Relaxed surfaces of InHf3Ru4 (Im-3m)

Miller indices refer to the conventional cell with roughly a = 6.4 Å. A slab's termination, or an adsorbate's site, needn't be the most stable one. Unless it was free, the lattice is the bulk crystal's, which may come from another functional.

A (110) slab with H2O added as an adsorbate (H2Hf12In4ORu16), relaxed in r2SCAN with the first 16 atoms held:
35
Lattice="3.7109 5.2481 0 -7.4219 5.2481 0 0 0 21.8174" pbc="T T F"
Hf -1.768 1.25 6.298
Ru 0.993 1.405 6.341
Ru -2.849 3.843 6.341
Ru 2.718 3.843 6.341
Hf -5.654 3.998 6.298
Hf -0.088 3.998 6.298
Hf -3.623 6.498 6.298
Ru -0.862 6.653 6.341
In 0 0 8.522
Hf -3.711 2.624 8.522
Ru -0.928 2.624 8.522
Hf 1.855 2.624 8.522
Ru -4.639 5.248 8.522
In -1.855 5.248 8.522
Ru 0.928 5.248 8.522
Ru -2.783 7.872 8.522
Hf -1.856 1.312 10.843
Ru 0.93 1.313 10.806
Hf -5.564 3.934 10.835
Ru -2.789 3.932 10.807
Hf 0.014 3.926 10.822
Ru 2.782 3.936 10.808
Hf -3.73 6.574 10.831
Ru -0.924 6.567 10.807
Ru -0.923 2.644 12.917
Ru -4.637 5.244 12.922
Ru 0.902 5.236 12.916
Ru -2.783 7.874 12.925
Hf -1.855 5.247 13.013
Hf -7.413 5.245 13.123
In -5.567 7.866 13.237
In -3.703 2.619 13.269
O 3.344 5.423 15.392
H -0.715 1.078 15.494
H 2.604 4.83 15.599

A (110) slab with NH3 added as an adsorbate (H3Hf12In4NRu16), relaxed in r2SCAN with the first 16 atoms held:
36
Lattice="3.7109 5.2481 0 -7.4219 5.2481 0 0 0 21.8174" pbc="T T F"
Hf -1.768 1.25 6.298
Ru 0.993 1.405 6.341
Ru -2.849 3.843 6.341
Ru 2.718 3.843 6.341
Hf -5.654 3.998 6.298
Hf -0.088 3.998 6.298
Hf -3.623 6.498 6.298
Ru -0.862 6.653 6.341
In 0 0 8.522
Hf -3.711 2.624 8.522
Ru -0.928 2.624 8.522
Hf 1.855 2.624 8.522
Ru -4.639 5.248 8.522
In -1.855 5.248 8.522
Ru 0.928 5.248 8.522
Ru -2.783 7.872 8.522
Hf -1.855 1.312 10.841
Ru 0.929 1.315 10.803
Hf -5.566 3.936 10.841
Ru -2.788 3.929 10.806
Hf 0.017 3.924 10.827
Ru 2.781 3.934 10.802
Hf -3.728 6.572 10.827
Ru -0.923 6.567 10.806
Ru -0.928 2.636 12.921
Ru 0.917 5.244 12.921
Ru -4.628 5.252 12.922
Ru -2.784 7.861 12.921
Hf -1.856 5.247 13.012
Hf 0 -0.001 13.139
In -5.566 7.871 13.229
In -3.711 2.624 13.274
N -0.01 0.012 15.492
H -0.013 0.965 15.844
H -6.601 4.79 15.842
H 2.883 4.78 15.853

A (110) slab with NH3 added as an adsorbate (H3Hf12In4NRu16), relaxed in r2SCAN with the first 16 atoms held:
36
Lattice="3.7109 5.2481 0 -7.4219 5.2481 0 0 0 21.8174" pbc="T T F"
In -3.711 2.624 6.079
In 1.855 2.624 6.079
Hf 0 0 6.312
Hf -1.855 5.248 6.312
Ru -0.928 2.624 6.419
Ru -4.639 5.248 6.419
Ru 0.928 5.248 6.419
Ru -2.783 7.872 6.419
Hf -1.855 1.312 8.522
Ru 0.928 1.312 8.522
Hf -5.566 3.936 8.522
Ru -2.783 3.936 8.522
Hf 0 3.936 8.522
Ru 2.783 3.936 8.522
Hf -3.711 6.56 8.522
Ru -0.928 6.56 8.522
Hf -3.726 2.634 10.844
Ru -0.928 2.617 10.833
Hf 1.856 2.624 10.819
In -7.406 5.237 10.797
Ru -4.638 5.244 10.83
In -1.849 5.244 10.776
Ru 0.933 5.251 10.834
Ru -2.779 7.873 10.83
Hf -1.738 1.229 13.038
Ru -2.825 3.826 13.001
Hf -0.101 4.008 13.04
Hf -3.595 6.478 12.981
Ru -0.837 6.638 13.004
Ru -6.406 6.664 12.994
Ru -4.708 9.066 12.997
Hf -5.684 4.019 13.21
N -5.724 4.049 15.547
H -5.631 5.001 15.892
H -1.24 8.74 15.903
H -2.886 8.91 15.895
